Relaxed structures from a DFT study of interstitial H in amorphous Ga-Zn oxide (Ga:Zn = 2:1)

They can include metastable forms and reference structures, such as a clean host or a free molecule. Learned potentials proposed many of the starting structures, and made any amorphous part.

A periodic cell (Ga48O96Zn24), relaxed in r2SCAN:
168
Lattice="12.835 0 0 0 12.835 0 0 0 12.835" pbc="T T T"
Ga 9.143 8.006 0.049
O 1.232 12.769 0.025
Ga 5.064 2.269 0.092
O 1.446 9.937 0.248
Ga 10.764 3.271 0.303
O 3.796 8.284 0.369
O 11.63 12.134 0.516
O 2.969 5.476 0.621
O 9.422 9.829 0.578
O 8.944 0.253 0.657
O 6.791 2.603 0.684
Ga 1.951 1.424 0.761
O 5.643 5.974 0.881
O 10.829 7.287 0.854
Ga 3.291 9.973 0.858
O 0.69 7.016 0.995
Ga 0.328 11.199 1.104
O 3.694 1.715 1.183
O 9.371 4.315 1.188
Ga 4.064 6.849 1.484
Ga 7.581 1.098 1.628
O 8.503 7.169 1.602
O 6.163 12.827 1.637
Zn 10.692 0.4 1.931
Zn 1.579 5.52 1.932
O 12.094 9.803 1.89
O 11.125 2.415 1.984
Ga 6.863 6.667 2.07
Ga 0.128 8.222 2.25
Ga 10.295 9.998 2.212
O 1.131 1.685 2.469
Ga 10.156 6.944 2.613
O 5.504 7.847 2.582
O 3.703 10.536 2.585
O 4.962 3.836 2.791
O 0.072 4.722 2.751
O 1.133 11.628 2.764
Ga 12.648 2.941 2.929
O 9.873 11.647 2.854
O 8.155 2.096 3.035
Zn 3.722 2.32 3.043
Zn 9.587 3.558 3.01
Zn 5.015 12.05 2.988
O 3.135 6.312 3.082
Zn 6.758 3.508 3.272
O 1.617 8.645 3.268
O 7.25 5.448 3.419
O 9.687 8.704 3.385
O 11.93 7.317 3.454
Ga 0.635 0.297 3.684
O 10.264 5.392 3.65
Ga 2.191 10.336 3.667
O 11.652 0.495 3.875
O 4.404 0.781 3.947
Ga 4.091 4.94 3.945
Ga 5.677 9.045 3.941
O 6.163 10.816 4.038
O 2.778 3.631 4.204
Ga 12.133 5.709 4.33
Zn 2.069 7.266 4.541
Ga 10.216 12.026 4.603
O 12.675 2.987 4.817
O 7.108 8.068 4.809
O 9.671 3.155 5.039
Ga 6.794 6.202 5.026
Ga 8.75 8.954 4.952
O 6.596 2.864 5.134
O 1.006 5.649 5.224
O 4.373 9.011 5.214
O 1.322 0.521 5.346
Ga 5.421 1.434 5.324
O 4.997 5.864 5.292
O 8.707 10.789 5.279
Ga 1.407 3.81 5.375
O 2.167 10.588 5.44
Zn 11.184 1.891 5.519
Ga 8.219 2.027 5.53
Zn 9.659 5.012 5.549
O 9.524 0.638 5.598
Ga 7.006 11.394 5.601
O 6.846 0.377 5.899
O 11.344 11.362 5.93
O 11.333 5.756 6.105
Ga 2.868 0.675 6.325
O 7.957 5.564 6.293
Ga 3.942 10.495 6.253
O 4.069 2.08 6.409
O 2.513 7.375 6.428
Zn 4.439 7.472 6.39
O 4.236 12.306 6.358
O 9.532 8.386 6.474
O 12.611 8.543 6.669
Zn 0.149 12.411 6.669
Zn 11.026 9.628 6.834
Zn 1.488 9.299 6.919
O 6.028 10.623 7.048
O 2.064 3.908 7.128
Zn 10.148 12.441 7.245
Ga 1.979 5.817 7.315
Ga 12.016 6.944 7.319
O 11.658 0.974 7.376
O 8.115 2.82 7.446
Zn 4.165 3.401 7.78
Ga 7.42 4.544 7.797
Zn 9.005 7.155 7.793
O 1.915 0.498 7.938
O 5.566 7.521 7.927
O 3.094 10.08 7.856
Zn 5.621 12.407 7.855
O 0.533 11.055 8.056
O 5.622 4.581 8.227
O 8.418 12.401 8.17
O 0.529 6.236 8.381
Zn 6.034 9.297 8.486
Ga 8.103 1.365 8.59
O 10.804 7.481 8.607
O 10.534 10.74 8.576
Ga 2.324 11.599 8.691
Zn 1.762 2.34 8.752
O 3.07 5.949 8.834
O 6.292 1.105 8.927
O 8.174 5.862 8.894
Ga 4.891 6.148 8.947
Ga 11.58 1.462 9.156
O 4.147 12.3 9.338
O 3.559 2.504 9.425
Ga 12.155 11.032 9.432
Ga 8.895 11.117 9.427
O 9.757 1.591 9.492
O 0.059 2.688 9.601
O 7.725 9.727 9.558
Ga 4.702 1.178 9.93
Ga 1.41 6.427 10.049
O 12.15 12.74 10.21
Ga 11.314 7.927 10.282
O 5.152 9.398 10.389
O 1.995 10.952 10.419
O 12.303 9.568 10.579
Zn 8.189 6.509 10.687
O 2.184 8.014 10.66
Zn 3.967 10.953 10.745
O 5.033 6.436 10.758
O 1.564 4.768 10.864
O 12.599 6.872 11.043
O 9.375 11.911 11.04
O 9.807 7.54 11.203
Ga 6.829 9.436 11.203
Ga 1.248 9.482 11.243
Ga 0.219 3.428 11.345
Zn 4.027 8.011 11.278
Zn 9.501 0.983 11.357
O 7.416 4.928 11.641
O 5.234 0.957 11.664
O 4.608 3.79 11.944
Ga 12.456 0.289 12.011
O 9.355 2.706 12.026
Ga 5.688 5.321 12.022
O 7.417 7.907 11.974
O 11.886 2.017 12.052
Ga 2.827 4.28 12.116
O 7.038 10.929 12.245
O 1.673 2.848 12.466
O 11.974 4.541 12.474
O 4.063 11.172 12.613
Ga 8.748 11.396 12.714
Ga 8.101 3.749 12.829
Ga 12.16 6.375 12.776
Zn 5.642 12.178 12.753

A periodic cell (Ga48HO96Zn24, charge +1), relaxed in r2SCAN:
169
Lattice="12.835 0 0 0 12.835 0 0 0 12.835" pbc="T T T"
Ga 9.128 8.059 0.032
O 1.17 12.806 0.003
Ga 4.979 2.195 0.061
O 1.429 9.976 0.239
Ga 10.929 3.198 0.294
O 9.244 3.687 0.431
O 3.731 8.26 0.425
O 6.721 2.512 0.519
O 11.594 12.132 0.542
O 9.01 0.342 0.633
O 9.341 9.866 0.631
O 2.99 5.434 0.692
Ga 1.906 1.433 0.756
O 10.825 7.256 0.818
O 5.639 5.977 0.869
Ga 3.259 9.95 0.927
O 0.686 7.017 0.996
Ga 0.264 11.177 1.11
O 3.634 1.727 1.206
Ga 7.589 1.153 1.542
Ga 4.075 6.833 1.519
O 8.501 7.048 1.492
O 6.268 12.747 1.655
O 12.022 9.779 1.879
Zn 10.648 0.387 1.989
O 11.143 2.475 2.001
Zn 1.591 5.547 1.969
Ga 6.865 6.628 2.065
Ga 0.042 8.194 2.242
Ga 10.233 10.023 2.265
O 1.097 1.679 2.456
Ga 10.112 6.909 2.569
O 5.53 7.839 2.591
O 0.044 4.748 2.684
O 3.641 10.533 2.653
O 1.048 11.632 2.76
O 8.168 2.174 2.923
Ga 12.683 2.97 2.925
O 5.004 3.804 2.861
O 9.843 11.663 2.946
Zn 5.065 12.014 2.995
Zn 3.746 2.296 3.071
Zn 9.617 3.424 3.063
O 3.151 6.322 3.122
O 1.531 8.628 3.26
O 9.572 8.661 3.333
Zn 6.795 3.5 3.355
O 7.275 5.454 3.44
O 11.825 7.283 3.436
O 10.213 5.26 3.511
Ga 2.067 10.329 3.645
Ga 0.581 0.314 3.687
O 11.603 0.573 3.891
O 4.487 0.764 3.938
Ga 4.082 4.916 3.962
Ga 5.663 9.008 3.98
O 2.75 3.618 4.171
O 6.109 10.783 4.159
Ga 12.107 5.672 4.288
Zn 2.018 7.269 4.54
Ga 10.166 12.01 4.733
O 12.639 3.048 4.78
O 7.081 8.058 4.867
Ga 8.728 8.943 4.947
Ga 6.795 6.192 5.045
O 9.678 3.092 5.146
O 6.689 2.79 5.21
O 0.977 5.659 5.153
O 4.343 8.98 5.247
O 1.399 0.489 5.293
Ga 5.485 1.379 5.335
Ga 1.379 3.819 5.337
O 5.004 5.832 5.301
O 8.687 10.769 5.325
O 2.029 10.539 5.437
Zn 9.641 4.978 5.512
Zn 11.248 1.873 5.551
Ga 6.976 11.308 5.734
O 11.492 11.265 5.737
O 9.52 0.601 5.815
Ga 8.259 2.043 5.85
O 11.288 5.776 6.036
O 6.824 0.3 6.052
Ga 3.779 10.508 6.098
Ga 2.917 0.669 6.321
O 7.967 5.552 6.296
O 4.122 2.075 6.403
O 2.446 7.36 6.437
Zn 4.378 7.376 6.367
O 9.571 8.398 6.437
O 4.257 12.228 6.358
Zn 0.173 12.27 6.523
O 12.568 8.539 6.635
Zn 11.02 9.699 6.736
Zn 1.451 9.223 6.949
O 1.86 3.904 7.096
O 11.932 0.976 7.244
Ga 1.901 5.78 7.311
Ga 11.955 6.958 7.284
O 6.253 10.582 7.353
Zn 10.046 0.054 7.601
O 8.11 2.873 7.667
Zn 9.002 7.267 7.8
O 3.186 10.037 7.833
O 2.014 0.517 7.949
Ga 7.477 4.645 7.873
Zn 5.787 12.448 7.9
Zn 4.754 2.978 7.983
O 5.371 7.525 7.988
O 0.629 11.003 8.009
O 5.687 4.607 8.306
O 0.459 6.256 8.374
Zn 4.995 9.359 8.429
Zn 1.886 2.516 8.546
O 10.534 11.026 8.47
O 10.796 7.556 8.596
H 7.312 10.026 8.62
O 8.118 12.621 8.576
Ga 2.37 11.624 8.689
O 5.978 1.421 8.789
O 2.972 5.956 8.83
O 8.22 5.981 8.902
Ga 11.926 1.428 9.036
Ga 7.878 1.607 9.048
Ga 4.788 6.093 8.984
O 10.113 1.374 9.199
Ga 12.192 11.063 9.347
O 4.184 12.216 9.34
O 7.858 9.822 9.442
O 3.536 2.543 9.492
Ga 8.992 11.317 9.528
O 0.217 2.741 9.598
Ga 4.536 1.11 9.975
Ga 1.42 6.492 10.007
O 12.401 12.737 10.161
Ga 11.311 7.956 10.273
O 5.094 9.451 10.415
O 2.028 10.97 10.412
O 12.3 9.607 10.512
O 2.182 8.075 10.64
Zn 8.156 6.558 10.708
O 8.122 2.042 10.84
O 4.904 6.407 10.801
O 1.61 4.881 10.916
Zn 3.925 11.061 10.893
O 12.591 6.892 11.029
Zn 9.761 1.038 11.132
Ga 6.816 9.504 11.082
O 9.723 11.873 11.106
Ga 0.31 3.563 11.228
O 9.783 7.629 11.184
Ga 1.231 9.526 11.228
Zn 4.004 8.018 11.353
O 7.322 4.909 11.456
O 5.034 0.823 11.691
O 11.48 1.883 11.904
O 7.394 8.01 11.911
Ga 12.391 0.244 11.986
O 4.572 3.752 11.952
Ga 5.65 5.292 12.026
O 7.181 11.081 11.963
Ga 7.902 3.322 12.13
Ga 2.821 4.283 12.162
O 12.026 4.506 12.417
O 1.58 2.866 12.463
O 4.178 11.088 12.733
Ga 8.853 11.479 12.69
Ga 12.183 6.377 12.753
Zn 5.75 12.134 12.764

A periodic cell (Ga48HO96Zn24, charge +1), relaxed in HSE06:
169
Lattice="12.835 0 0 0 12.835 0 0 0 12.835" pbc="T T T"
Ga 9.126 8.066 0.029
O 1.174 12.821 0.002
Ga 4.977 2.195 0.053
O 1.427 9.987 0.23
Ga 10.935 3.193 0.285
O 9.254 3.683 0.395
O 3.729 8.267 0.434
O 6.722 2.497 0.493
O 11.608 12.137 0.541
O 9.344 9.87 0.629
O 9.001 0.324 0.668
O 2.988 5.446 0.696
Ga 1.908 1.441 0.756
O 10.811 7.239 0.815
O 5.638 5.991 0.869
Ga 3.255 9.957 0.921
O 0.664 7.012 0.998
Ga 0.258 11.171 1.111
O 3.631 1.747 1.201
Ga 7.582 1.157 1.542
Ga 4.075 6.84 1.521
O 8.493 7.068 1.494
O 6.255 12.761 1.658
O 12.013 9.771 1.865
Zn 10.646 0.374 1.992
O 11.149 2.488 1.995
Zn 1.588 5.561 1.973
Ga 6.863 6.636 2.064
Ga 0.031 8.192 2.239
Ga 10.229 10.016 2.265
O 1.095 1.678 2.453
Ga 10.103 6.91 2.564
O 5.534 7.845 2.595
O 3.615 10.546 2.644
O 0.047 4.741 2.69
O 1.024 11.625 2.761
O 8.163 2.198 2.9
Ga 12.687 2.968 2.926
O 5.008 3.811 2.868
O 9.859 11.649 2.96
Zn 5.065 12.015 3.004
Zn 3.757 2.303 3.071
Zn 9.633 3.417 3.064
O 3.159 6.326 3.122
O 1.514 8.625 3.259
O 9.572 8.66 3.336
Zn 6.796 3.511 3.363
O 7.276 5.465 3.436
O 11.813 7.286 3.425
O 10.212 5.267 3.512
Ga 2.051 10.324 3.634
Ga 0.578 0.315 3.681
O 11.606 0.579 3.886
O 4.491 0.771 3.943
Ga 4.087 4.922 3.961
Ga 5.672 9.001 3.989
O 2.763 3.629 4.184
O 6.103 10.775 4.164
Ga 12.096 5.683 4.277
Zn 2.012 7.264 4.537
Ga 10.149 12.005 4.743
O 12.666 3.028 4.777
O 7.091 8.055 4.867
Ga 8.732 8.944 4.948
Ga 6.805 6.194 5.041
O 9.69 3.09 5.149
O 0.959 5.666 5.129
O 6.702 2.766 5.205
O 1.408 0.45 5.281
Ga 5.491 1.371 5.338
Ga 1.379 3.845 5.327
O 5.017 5.833 5.292
O 4.359 8.975 5.258
O 8.671 10.766 5.318
O 2.029 10.504 5.425
Zn 11.26 1.868 5.546
Zn 9.65 4.975 5.516
Ga 6.965 11.298 5.741
O 11.475 11.269 5.742
O 9.509 0.603 5.814
Ga 8.273 2.054 5.856
O 11.292 5.781 6.035
O 6.804 0.28 6.065
Ga 3.765 10.492 6.093
Ga 2.917 0.66 6.311
O 7.967 5.541 6.291
O 4.24 12.207 6.346
O 4.13 2.054 6.41
O 2.448 7.336 6.435
Zn 4.381 7.364 6.365
O 9.566 8.407 6.441
Zn 0.166 12.267 6.521
O 12.566 8.533 6.661
Zn 11.024 9.697 6.737
Zn 1.45 9.216 6.95
O 1.864 3.92 7.085
O 11.94 0.977 7.245
Ga 1.914 5.779 7.335
Ga 11.962 6.946 7.292
O 6.258 10.583 7.365
Zn 10.051 0.073 7.608
O 8.1 2.874 7.669
Zn 9.011 7.272 7.808
O 3.184 10.035 7.83
O 2.02 0.513 7.937
Ga 7.476 4.651 7.872
Zn 5.747 12.447 7.878
Zn 4.765 2.969 7.988
O 5.355 7.518 7.995
O 0.628 11.008 8.01
O 5.689 4.61 8.302
O 0.468 6.256 8.382
Zn 5.001 9.355 8.431
Zn 1.895 2.519 8.537
O 10.542 11.032 8.485
O 10.802 7.533 8.604
H 7.306 10.061 8.63
O 8.154 12.64 8.578
Ga 2.368 11.622 8.681
O 5.972 1.407 8.793
O 2.976 5.957 8.847
O 8.216 5.982 8.899
Ga 11.946 1.428 9.035
Ga 7.861 1.606 9.042
Ga 4.791 6.088 8.993
O 10.142 1.403 9.187
Ga 12.199 11.064 9.35
O 4.173 12.218 9.336
O 7.85 9.856 9.449
O 3.542 2.534 9.486
Ga 9.003 11.329 9.531
O 0.233 2.736 9.606
Ga 4.53 1.102 9.974
Ga 1.42 6.493 10.019
O 12.399 12.734 10.166
Ga 11.312 7.951 10.274
O 5.098 9.449 10.419
O 2.022 10.961 10.398
O 12.303 9.601 10.504
Zn 8.17 6.542 10.715
O 2.178 8.072 10.653
O 8.13 2.048 10.82
O 4.909 6.402 10.806
O 1.615 4.886 10.926
Zn 3.916 11.05 10.882
O 12.59 6.891 11.033
Zn 9.776 1.051 11.096
Ga 6.817 9.514 11.085
O 9.705 11.891 11.114
Ga 0.32 3.569 11.227
O 9.793 7.623 11.191
Ga 1.228 9.525 11.225
Zn 4.005 8.013 11.36
O 7.315 4.905 11.464
O 5.021 0.823 11.689
O 11.483 1.876 11.906
O 7.41 8.021 11.896
Ga 12.401 0.247 11.988
O 4.565 3.76 11.966
Ga 5.648 5.292 12.034
O 7.177 11.076 11.984
Ga 7.904 3.316 12.116
Ga 2.818 4.291 12.178
O 12.027 4.502 12.408
O 1.579 2.877 12.47
O 4.176 11.079 12.721
Ga 8.847 11.484 12.696
Ga 12.17 6.372 12.75
Zn 5.741 12.133 12.773

A periodic cell (Ga48HO96Zn24, charge +1), relaxed in r2SCAN:
169
Lattice="12.835 0 0 0 12.835 0 0 0 12.835" pbc="T T T"
Ga 4.905 2.242 0.016
O 1.224 12.774 0.03
Ga 9.096 8.008 0.054
O 1.399 9.961 0.239
Ga 11.009 3.245 0.316
O 8.985 0.317 0.429
O 3.739 8.26 0.375
O 6.647 2.573 0.502
O 11.604 12.158 0.497
O 2.955 5.478 0.649
O 9.265 9.829 0.665
Ga 1.911 1.446 0.755
O 10.798 7.278 0.822
O 5.615 5.955 0.9
Ga 3.253 9.955 0.851
O 0.678 7.065 1.026
Ga 0.283 11.202 1.112
O 3.639 1.716 1.22
Ga 7.579 1.201 1.426
Ga 4.054 6.852 1.5
O 8.496 6.973 1.516
O 6.364 12.691 1.535
Zn 10.689 0.392 1.939
O 12.003 9.815 1.882
O 11.063 2.542 2.027
Zn 1.575 5.556 1.958
Ga 6.842 6.613 2.095
Ga 0.06 8.248 2.277
Ga 10.212 10.017 2.257
O 1.03 1.681 2.429
Ga 10.109 6.926 2.588
O 5.516 7.84 2.571
O 3.657 10.573 2.554
O 0.021 4.753 2.671
O 8.17 2.23 2.797
O 1.054 11.634 2.771
Ga 12.654 2.985 2.941
O 4.976 3.841 2.869
O 9.796 11.691 2.858
Zn 5.094 12.027 2.881
Zn 3.734 2.332 3.065
O 3.128 6.333 3.099
Zn 9.62 3.404 3.218
Zn 6.767 3.505 3.339
O 1.545 8.672 3.284
O 9.553 8.671 3.339
O 11.817 7.313 3.434
O 10.211 5.276 3.535
O 7.256 5.452 3.478
Ga 0.558 0.309 3.674
Ga 2.159 10.361 3.652
O 11.568 0.556 3.838
O 4.556 0.786 3.817
Ga 4.046 4.939 3.975
Ga 5.644 9.009 3.955
O 6.147 10.776 4.001
O 2.697 3.634 4.145
Ga 12.099 5.699 4.283
Zn 2.036 7.288 4.54
Ga 10.144 12.057 4.636
O 12.581 3.051 4.798
O 7.056 8.056 4.869
Ga 8.697 8.943 4.953
O 0.96 5.673 5.119
Ga 6.751 6.187 5.084
O 6.664 2.789 5.181
O 9.629 3.131 5.202
O 4.307 8.991 5.191
O 1.287 0.59 5.305
Ga 5.44 1.376 5.29
Ga 1.342 3.838 5.338
O 4.958 5.847 5.321
O 8.677 10.785 5.277
O 2.124 10.617 5.42
Zn 9.629 5.034 5.547
Zn 11.183 1.904 5.607
Ga 6.959 11.358 5.567
O 9.484 0.63 5.711
Ga 8.203 2.026 5.87
O 11.346 11.407 5.873
O 6.818 0.316 5.976
O 11.289 5.806 6.04
Ga 3.903 10.504 6.211
Ga 2.84 0.71 6.302
O 4.067 2.114 6.322
O 7.941 5.542 6.32
O 4.196 12.321 6.254
O 2.465 7.332 6.427
Zn 4.38 7.461 6.4
O 9.547 8.412 6.442
O 12.598 8.553 6.573
Zn 0.129 12.423 6.621
Zn 11.044 9.68 6.726
Zn 1.474 9.285 6.879
O 5.97 10.603 7.013
O 1.834 3.91 7.096
Ga 1.948 5.777 7.333
Ga 11.999 6.98 7.27
O 11.666 0.985 7.39
Zn 10.059 12.56 7.38
O 8.122 2.807 7.677
Zn 9.013 7.262 7.816
O 3.075 10.06 7.815
Zn 5.591 12.43 7.761
O 1.904 0.508 7.901
Zn 4.745 2.957 7.92
Ga 7.5 4.596 7.89
O 5.531 7.444 7.916
O 0.531 11.039 7.979
O 5.716 4.55 8.336
O 0.486 6.274 8.365
Zn 5.93 9.251 8.423
O 10.514 10.821 8.481
O 8.332 12.522 8.479
Zn 1.808 2.501 8.57
O 10.824 7.573 8.577
Ga 2.31 11.596 8.64
O 5.975 1.294 8.667
O 3.017 5.967 8.843
O 8.275 5.929 8.913
Ga 7.925 1.473 9.028
Ga 4.839 6.082 8.955
Ga 11.681 1.461 9.183
Ga 12.172 11.045 9.343
O 4.117 12.212 9.274
O 3.527 2.505 9.401
O 7.714 9.592 9.438
Ga 8.857 10.995 9.355
O 0.14 2.702 9.586
O 9.947 1.559 9.678
Ga 4.547 1.087 9.908
Ga 1.399 6.484 10.014
O 12.23 12.706 10.198
Ga 11.286 7.957 10.27
O 5.127 9.372 10.329
O 1.946 10.971 10.38
O 2.143 8.071 10.648
O 12.213 9.648 10.592
Zn 8.145 6.594 10.68
Zn 3.916 10.908 10.709
O 7.625 1.835 10.808
O 4.956 6.439 10.764
O 1.55 4.846 10.874
O 12.581 6.931 11.037
Ga 6.807 9.439 11.108
O 9.648 11.346 11.088
O 9.755 7.66 11.181
Ga 1.194 9.526 11.233
H 10.47 10.851 11.238
Ga 0.279 3.467 11.273
Zn 3.988 8.028 11.28
Zn 9.486 1.298 11.506
O 7.346 4.972 11.53
O 4.9 0.86 11.665
Ga 7.688 3.264 11.928
O 4.566 3.81 11.905
O 7.074 11.08 11.919
Ga 12.478 0.275 11.98
O 11.894 2.02 12.027
Ga 5.642 5.354 12.038
O 7.363 7.953 11.987
Ga 2.806 4.333 12.112
O 1.663 2.876 12.453
O 12.026 4.587 12.458
O 9.335 3.01 12.634
O 4.131 11.039 12.572
Ga 8.665 11.393 12.74
Zn 5.623 12.175 12.677
Ga 12.191 6.436 12.77

A periodic cell (Ga48HO96Zn24, charge +1), relaxed in HSE06:
169
Lattice="12.835 0 0 0 12.835 0 0 0 12.835" pbc="T T T"
Ga 4.904 2.24 0.009
O 1.226 12.785 0.031
Ga 9.094 8.013 0.053
O 1.397 9.973 0.228
Ga 11.015 3.239 0.31
O 8.976 0.312 0.432
O 3.737 8.268 0.384
O 6.646 2.564 0.487
O 11.617 12.167 0.496
O 2.952 5.491 0.649
O 9.267 9.832 0.667
Ga 1.909 1.454 0.757
O 10.782 7.259 0.818
Ga 3.249 9.964 0.841
O 5.613 5.97 0.898
O 0.657 7.062 1.027
Ga 0.278 11.198 1.111
O 3.634 1.733 1.212
Ga 7.574 1.201 1.421
Ga 4.054 6.859 1.501
O 8.488 6.994 1.521
O 6.353 12.703 1.536
Zn 10.695 0.383 1.943
O 11.996 9.809 1.867
O 11.074 2.549 2.021
Zn 1.572 5.572 1.961
Ga 6.839 6.619 2.093
Ga 0.05 8.248 2.274
Ga 10.211 10.011 2.258
O 1.029 1.678 2.43
O 3.63 10.588 2.541
Ga 10.1 6.927 2.583
O 5.519 7.844 2.575
O 0.024 4.747 2.673
O 8.169 2.245 2.773
O 1.03 11.628 2.773
Ga 12.66 2.983 2.942
O 4.978 3.846 2.873
O 9.811 11.682 2.866
Zn 5.09 12.029 2.888
Zn 3.742 2.339 3.062
O 3.136 6.335 3.098
Zn 9.631 3.397 3.213
Zn 6.768 3.51 3.338
O 1.529 8.67 3.284
O 9.557 8.672 3.344
O 11.806 7.315 3.421
O 10.211 5.281 3.532
O 7.257 5.458 3.47
Ga 2.144 10.358 3.639
Ga 0.554 0.31 3.672
O 11.568 0.557 3.84
O 4.554 0.791 3.823
Ga 4.052 4.944 3.973
Ga 5.652 9 3.963
O 6.137 10.769 4.003
O 2.71 3.644 4.161
Ga 12.088 5.709 4.271
Zn 2.031 7.282 4.537
Ga 10.129 12.056 4.642
O 12.605 3.033 4.796
O 7.068 8.052 4.864
Ga 8.701 8.946 4.953
O 0.941 5.68 5.093
Ga 6.765 6.185 5.076
O 6.675 2.768 5.17
O 9.636 3.126 5.199
O 4.325 8.985 5.202
O 1.295 0.556 5.299
Ga 5.444 1.37 5.29
Ga 1.341 3.863 5.331
O 4.975 5.847 5.309
O 8.661 10.784 5.265
O 2.131 10.587 5.407
Zn 9.64 5.026 5.547
Zn 11.188 1.902 5.604
Ga 6.945 11.35 5.569
O 9.473 0.631 5.708
Ga 8.21 2.032 5.871
O 11.324 11.415 5.886
O 6.805 0.302 5.981
O 11.292 5.814 6.037
Ga 3.897 10.493 6.208
O 4.187 12.305 6.244
Ga 2.844 0.701 6.294
O 4.077 2.093 6.331
O 7.946 5.535 6.314
O 2.472 7.304 6.424
Zn 4.386 7.446 6.397
O 9.54 8.423 6.446
O 12.596 8.552 6.594
Zn 0.124 12.432 6.629
Zn 11.044 9.68 6.735
Zn 1.471 9.29 6.874
O 5.968 10.6 7.016
O 1.833 3.925 7.087
Ga 12.008 6.972 7.274
O 11.665 0.992 7.395
Ga 1.962 5.775 7.358
Zn 10.065 12.562 7.377
O 8.114 2.809 7.674
Zn 5.576 12.433 7.749
Zn 9.03 7.257 7.819
O 3.065 10.068 7.809
O 1.909 0.507 7.891
Zn 4.759 2.945 7.93
Ga 7.5 4.601 7.887
O 5.519 7.443 7.928
O 0.524 11.051 7.985
O 5.718 4.556 8.327
O 0.496 6.277 8.372
Zn 5.933 9.249 8.428
O 10.516 10.822 8.496
O 8.352 12.534 8.489
Zn 1.812 2.502 8.564
O 10.834 7.557 8.581
Ga 2.306 11.6 8.634
O 5.978 1.287 8.675
O 8.278 5.923 8.91
O 3.022 5.965 8.861
Ga 7.927 1.477 9.025
Ga 4.843 6.079 8.964
Ga 11.683 1.467 9.187
Ga 12.172 11.05 9.349
O 4.11 12.215 9.271
O 3.531 2.493 9.397
O 7.711 9.616 9.447
Ga 8.861 11.006 9.359
O 0.145 2.7 9.593
O 9.955 1.575 9.674
Ga 4.547 1.079 9.908
Ga 1.396 6.485 10.026
O 12.225 12.708 10.204
Ga 11.287 7.953 10.271
O 5.13 9.368 10.338
O 1.941 10.964 10.368
O 12.218 9.643 10.582
Zn 8.163 6.573 10.689
O 2.139 8.069 10.659
Zn 3.912 10.902 10.696
O 7.637 1.851 10.798
O 4.959 6.43 10.77
O 1.55 4.85 10.886
O 12.578 6.932 11.041
Ga 6.809 9.442 11.109
O 9.642 11.345 11.095
O 9.765 7.653 11.186
Ga 1.193 9.527 11.228
H 10.462 10.854 11.239
Ga 0.281 3.471 11.275
Zn 3.989 8.02 11.287
Zn 9.484 1.31 11.5
O 7.339 4.967 11.543
O 4.907 0.863 11.661
Ga 7.694 3.263 11.931
O 4.556 3.815 11.92
O 7.074 11.069 11.937
Ga 12.488 0.279 11.98
O 11.901 2.02 12.027
Ga 5.638 5.35 12.045
O 7.378 7.96 11.976
Ga 2.799 4.338 12.126
O 1.656 2.886 12.462
O 12.02 4.585 12.451
O 9.343 3.015 12.626
O 4.126 11.039 12.56
Ga 8.664 11.391 12.745
Zn 5.619 12.17 12.68
Ga 12.178 6.431 12.767
